Relaxed structures: Hg0.375Mg0.625S0.9375Se0.0625/Zn0.125Cd0.875S on Zn0.5625Mg0.4375Se(001)

Each layer is strained to the substrate's lattice, and an alloy is one quasirandom cell.

Bulk Hg0.375Mg0.625S0.9375Se0.0625, strained in its (001) plane (6 Hg, 10 Mg, 15 S and 1 Se atoms), relaxed in r2SCAN+rVV10:
32
Lattice="8.1642 0 0 0 8.1642 0 0 0 11.468" pbc="T T T"
Hg 4.082 0.042 0.74
Hg 8.162 0.029 0.765
Mg 4.103 4.059 0.75
Hg 8.161 4.053 0.836
S 2.144 4.078 2.219
S 6.029 4.077 2.235
S 2.044 0.006 2.304
S 6.117 0.005 2.311
Mg 2.067 2.067 3.613
Mg 6.098 2.067 3.613
Mg 2.063 6.099 3.614
Mg 6.1 6.097 3.613
S 8.161 2.16 4.908
S 8.16 6.027 4.943
S 4.086 2.054 5.006
S 4.086 6.098 5.025
Mg 4.14 -0.001 6.336
Hg 8.127 0.023 6.33
Mg 4.079 4.07 6.419
Mg 8.163 4.076 6.428
S 6.05 0.082 7.847
S 2.04 3.971 7.783
S 6.119 3.993 7.778
Se 2.113 0.071 7.869
Hg 6.108 6.105 9.228
Mg 6.102 2.064 9.293
Hg 2.058 6.025 9.299
Mg 2.042 2.119 9.386
S 4.096 2.133 10.718
S 8.135 2.06 10.67
S 4.105 6.057 10.834
S 8.145 6.106 10.773

Bulk Zn0.125Cd0.875S, strained in its (001) plane (14 Cd, 16 S and 2 Zn atoms), relaxed in r2SCAN+rVV10:
32
Lattice="8.1642 0 0 0 8.1642 0 0 0 11.6786" pbc="T T T"
Cd 4.111 0.019 0.783
Zn 8.138 0.027 0.775
Cd 4.116 4.063 0.77
Cd 8.134 4.069 0.754
S 1.923 0.005 2.082
S 6.24 0.119 2.191
S 2.041 4.082 2.189
S 6.128 3.962 2.297
Cd 2.029 2.012 3.624
Zn 6.151 2.016 3.611
Cd 2.023 6.157 3.608
Cd 6.141 6.151 3.596
S 4.207 2.025 4.959
S 8.049 2.039 4.993
S 4.083 6.125 5.068
S 8.163 6.121 5.102
Cd 4.099 0.025 6.522
Cd 8.146 0.029 6.529
Cd 4.101 4.046 6.527
Cd 8.147 4.049 6.537
S 2.04 0.006 7.997
S 2.035 4.076 8.029
S 6.122 8.163 8.028
S 6.13 4.081 8.06
Cd 2.007 2.024 9.52
Cd 6.153 2.022 9.528
Cd 2.004 6.143 9.532
Cd 6.149 6.141 9.536
S 4.08 2.039 10.954
S 4.084 6.125 10.989
S 8.162 1.924 11.066
S 8.148 6.25 11.101

A superlattice of the two layers (20 Cd, 9 Hg, 15 Mg, 47 S, 1 Se and 4 Zn atoms), relaxed in r2SCAN:
96
Lattice="8.1642 0 0 0 8.1642 0 0 0 34.7209" pbc="T T T"
Mg 4.109 4.052 0.668
Hg 4.11 0.037 0.758
Hg 8.143 0.035 0.814
Hg 8.158 4.044 0.817
S 2.164 4.058 2.178
S 6.01 4.075 2.207
S 2.059 8.163 2.31
S 6.112 8.156 2.361
Mg 2.073 2.065 3.605
Mg 6.099 2.08 3.61
Mg 2.071 6.076 3.597
Mg 6.103 6.068 3.623
S 0.001 2.163 4.904
S 0.007 6.015 4.942
S 4.088 2.049 5.003
S 4.085 6.083 5.027
Hg 8.135 0.021 6.335
Mg 4.151 8.157 6.33
Mg 4.081 4.054 6.418
Mg 8.163 4.071 6.438
S 2.046 3.971 7.781
S 6.115 3.978 7.782
Se 2.128 0.075 7.876
S 6.048 0.078 7.858
Hg 6.084 6.09 9.236
Mg 6.09 2.059 9.317
Hg 2.074 6.024 9.304
Mg 2.058 2.133 9.387
S 8.142 2.077 10.659
S 4.091 2.17 10.759
S 8.144 6.096 10.761
S 4.099 6.029 10.876
Hg 0.005 0.032 12.2
Hg 4.069 0.044 12.206
Mg 4.083 4.064 12.327
Hg 8.149 4.06 12.308
S 6.127 0.013 13.744
S 2.028 0.006 13.764
S 2.089 4.089 13.779
S 6.06 4.081 13.784
Mg 2.011 2.033 15.116
Mg 6.142 2.025 15.106
Mg 2.01 6.145 15.142
Mg 6.137 6.152 15.103
S 4.083 2.038 16.397
S 4.094 6.134 16.436
S 8.152 1.933 16.502
S 8.133 6.248 16.539
Cd 4.111 0.025 17.931
Zn 8.134 0.032 17.909
Cd 4.12 4.066 17.906
Cd 8.13 4.073 17.895
S 1.919 0.01 19.234
S 6.242 0.122 19.349
S 2.041 4.086 19.334
S 6.126 3.965 19.454
Cd 2.029 2.019 20.787
Zn 6.15 2.02 20.783
Cd 2.021 6.159 20.77
Cd 6.14 6.153 20.763
S 4.204 2.028 22.139
S 8.051 2.042 22.172
S 4.08 6.127 22.245
S -0.001 6.123 22.278
Cd 4.099 0.025 23.713
Cd 8.147 0.03 23.719
Cd 4.101 4.05 23.718
Cd 8.149 4.053 23.728
S 2.039 0.008 25.202
S 6.123 0.001 25.23
S 2.034 4.078 25.234
S 6.131 4.082 25.263
Cd 2.007 2.026 26.736
Cd 6.154 2.023 26.743
Cd 2.005 6.145 26.748
Cd 6.149 6.142 26.75
S 4.081 2.04 28.181
S 4.085 6.122 28.216
S 8.162 1.922 28.297
S 8.148 6.251 28.33
Cd 4.111 0.018 29.696
Zn 8.141 0.027 29.701
Cd 4.117 4.062 29.69
Cd 8.141 4.071 29.671
S 1.929 0.004 31.017
S 6.237 0.116 31.124
S 2.043 4.083 31.122
S 6.133 3.963 31.226
Zn 6.15 2.015 32.548
Cd 6.142 6.152 32.542
Cd 2.033 2.011 32.568
Cd 2.031 6.158 32.556
S 8.049 2.028 33.935
S 4.211 2.072 33.916
S 0.002 6.129 34.049
S 4.089 6.084 34.032
